Relaxed structures: Pmmn Ag3Sn(100) on Fm-3m SrO(100)

3 cells of Ag3Sn(100) on 7 of SrO(100), with [011] along [01-3]; the film is strained by +3.6% and −4.0% in the plane and +0.5% along its normal. The learned potential PET-MAD placed the film on the substrate, for up to three pairs of terminations. DFT then relaxed up to 6 Å on each side of the interface, with the rest of the substrate held and the rest of the film rigid, and the same atoms of each slab alone.

The interface (45 Ag, 49 O, 15 Sn and 49 Sr atoms), relaxed in r2SCAN+rVV10:
158
Lattice="3.6408 7.2816 0 -10.9224 3.6408 0 0 0 43.2" pbc="T T F"
Sr 0 0 7.397
Sr -7.282 3.641 7.397
Sr -3.641 3.641 7.397
Sr 0 3.641 7.397
Sr -7.282 7.282 7.397
Sr -3.641 7.282 7.397
Sr 0 7.282 7.397
O -1.821 1.816 7.468
O -9.103 5.457 7.468
O -5.462 5.457 7.468
O -1.821 5.457 7.468
O 1.819 5.457 7.468
O -5.462 9.098 7.468
O -1.822 9.098 7.468
O -0.001 0.001 9.948
Sr -5.461 1.822 9.947
Sr -1.82 1.822 9.947
O -7.283 3.642 9.948
O -3.642 3.642 9.948
O -0.001 3.642 9.948
Sr -9.102 5.463 9.947
Sr -5.461 5.463 9.947
Sr -1.82 5.463 9.947
Sr 1.821 5.463 9.947
O -7.283 7.283 9.948
O -3.642 7.283 9.948
O -0.001 7.283 9.948
Sr -5.461 9.104 9.947
Sr 0 0 12.528
O -5.461 1.82 12.528
O -1.82 1.82 12.528
Sr -7.282 3.641 12.528
Sr -3.641 3.641 12.528
Sr 0 3.641 12.528
O -9.102 5.461 12.528
O -5.461 5.461 12.528
O -1.82 5.461 12.528
O 1.82 5.461 12.528
Sr -7.282 7.282 12.528
Sr -3.641 7.282 12.528
Sr 0 7.282 12.528
O -5.461 9.102 12.528
O 0 0 15.103
Sr -5.461 1.82 15.103
Sr -1.82 1.82 15.103
O -7.282 3.641 15.103
O -3.641 3.641 15.103
O 0 3.641 15.103
Sr -9.102 5.461 15.103
Sr -5.461 5.461 15.103
Sr -1.82 5.461 15.103
Sr 1.82 5.461 15.103
O -7.282 7.282 15.103
O -3.641 7.282 15.103
O 0 7.282 15.103
Sr -5.461 9.102 15.103
Sr 0 0 17.677
O -5.461 1.82 17.677
O -1.82 1.82 17.677
Sr -7.282 3.641 17.677
Sr -3.641 3.641 17.677
Sr 0 3.641 17.677
O -9.102 5.461 17.677
O -5.461 5.461 17.677
O -1.82 5.461 17.677
O 1.82 5.461 17.677
Sr -7.282 7.282 17.677
Sr -3.641 7.282 17.677
Sr 0 7.282 17.677
O -5.461 9.102 17.677
Sr -5.459 1.827 20.243
Sr -1.809 1.824 20.241
Sr -9.107 5.467 20.238
Sr -1.817 5.458 20.24
Sr 1.809 5.46 20.239
O 0.012 7.29 20.241
O 3.628 7.277 20.241
Sr -5.463 9.096 20.239
O 0 3.641 20.254
O -7.258 3.659 20.276
O -3.664 3.655 20.27
Sr -5.461 5.462 20.264
O -7.258 7.268 20.266
O -3.664 7.264 20.279
O -1.829 1.806 22.737
O -5.454 1.856 22.69
O -9.09 5.474 22.652
O -1.829 5.456 22.654
O 1.827 5.478 22.729
O -5.469 9.071 22.68
Sr -0.005 0.009 22.791
Sr -7.379 3.588 22.837
Sr -3.572 3.583 22.827
Sr -7.351 7.345 22.818
Sr -3.55 7.337 22.849
Sr 0.006 7.274 22.789
Sr 0.003 3.643 22.869
O -5.464 5.465 23.084
Sn -5.497 5.447 25.216
Ag -2.101 1.572 25.647
Ag 2.078 5.688 25.687
Ag -4.924 2.302 25.815
Ag -6.054 8.51 25.855
Ag -2.844 4.517 26.03
Ag -8.133 6.341 25.991
Sn -0.703 6.572 26.025
Ag -7.527 3.437 26.12
Sn -10.346 4.224 26.062
Ag -3.426 7.434 26.141
Ag -0.023 3.58 26.159
Sn -3.081 2.776 28.287
Ag -6.41 6.766 28.339
Ag 1.157 7.087 28.293
Ag -5.807 3.785 28.4
Sn 1.817 4.114 28.367
Ag -1.6 7.981 28.411
Sn -4.283 8.958 28.393
Ag -7.057 9.816 28.381
Ag -0.41 1.866 28.452
Ag -8.556 4.728 28.467
Ag -1.018 4.987 28.454
Ag -3.736 5.848 28.5
Ag -2.03 1.523 30.825
Ag -4.77 2.404 30.824
Ag -7.482 3.344 30.824
Ag 0.084 3.618 30.824
Sn -10.257 4.216 30.824
Ag -2.628 4.558 30.824
Sn -5.402 5.43 30.824
Ag 2.226 5.772 30.824
Ag -8.098 6.378 30.825
Sn -0.548 6.644 30.824
Ag -3.244 7.591 30.825
Ag -5.984 8.472 30.824
Ag -0.346 1.896 33.233
Sn -3.053 2.893 33.219
Ag -5.829 3.826 33.244
Sn 1.801 4.107 33.219
Ag -8.574 4.681 33.225
Ag -0.974 5.04 33.244
Ag -3.719 5.894 33.225
Ag -6.414 6.75 33.233
Ag 1.135 7.108 33.225
Ag -1.56 7.964 33.233
Sn -4.267 8.961 33.219
Ag -7.042 9.894 33.244
Ag -2.043 1.473 35.567
Ag -4.805 2.383 35.571
Ag -7.526 3.352 35.589
Ag 0.049 3.597 35.571
Ag -2.671 4.565 35.589
Ag 2.183 5.779 35.589
Ag -8.111 6.327 35.567
Ag -3.257 7.541 35.567
Ag -6.019 8.451 35.571
Sn -10.269 4.212 35.858
Sn -5.415 5.426 35.858
Sn -0.56 6.639 35.858

The strained slab of Pmmn Ag3Sn(100) alone (45 Ag and 15 Sn atoms), relaxed in r2SCAN+rVV10:
60
Lattice="3.6408 7.2816 0 -10.9224 3.6408 0 0 0 24" pbc="T T F"
Sn -10.403 4.179 7.034
Sn -5.548 5.392 7.034
Sn -0.694 6.606 7.034
Ag -2.174 1.437 7.191
Ag -4.905 2.351 7.207
Ag -7.636 3.31 7.194
Ag -0.05 3.564 7.207
Ag -2.781 4.523 7.194
Ag 2.073 5.737 7.194
Ag -8.242 6.292 7.19
Ag -3.388 7.505 7.191
Ag -6.118 8.419 7.207
Ag -0.427 1.861 9.564
Sn -3.105 2.849 9.567
Ag -5.894 3.785 9.566
Sn 1.749 4.062 9.567
Ag -8.634 4.65 9.605
Ag -1.04 4.998 9.566
Ag -3.779 5.863 9.605
Ag -6.495 6.715 9.564
Ag 1.075 7.077 9.605
Ag -1.64 7.929 9.564
Sn -4.318 8.917 9.567
Ag -7.107 9.853 9.566
Ag -2.086 1.503 11.999
Ag -4.825 2.383 11.999
Ag -7.538 3.324 11.998
Ag 0.029 3.597 11.999
Sn -10.312 4.196 11.998
Ag -2.683 4.537 11.998
Sn -5.458 5.41 11.998
Ag 2.171 5.751 11.998
Ag -8.154 6.357 11.999
Sn -0.603 6.623 11.998
Ag -3.299 7.571 11.999
Ag -6.039 8.451 11.999
Ag -0.401 1.875 14.407
Sn -3.108 2.873 14.394
Ag -5.884 3.805 14.419
Sn 1.746 4.086 14.394
Ag -8.629 4.66 14.399
Ag -1.03 5.019 14.419
Ag -3.775 5.874 14.399
Ag -6.469 6.73 14.407
Ag 1.08 7.087 14.399
Ag -1.615 7.943 14.407
Sn -4.322 8.941 14.394
Ag -7.098 9.873 14.419
Ag -2.099 1.452 16.741
Ag -4.86 2.362 16.745
Ag -0.006 3.576 16.745
Ag -8.167 6.307 16.741
Ag -3.312 7.52 16.741
Ag -6.074 8.431 16.745
Ag -7.581 3.331 16.763
Ag -2.727 4.545 16.763
Ag 2.128 5.758 16.763
Sn -10.324 4.191 17.033
Sn -5.47 5.405 17.033
Sn -0.616 6.619 17.033
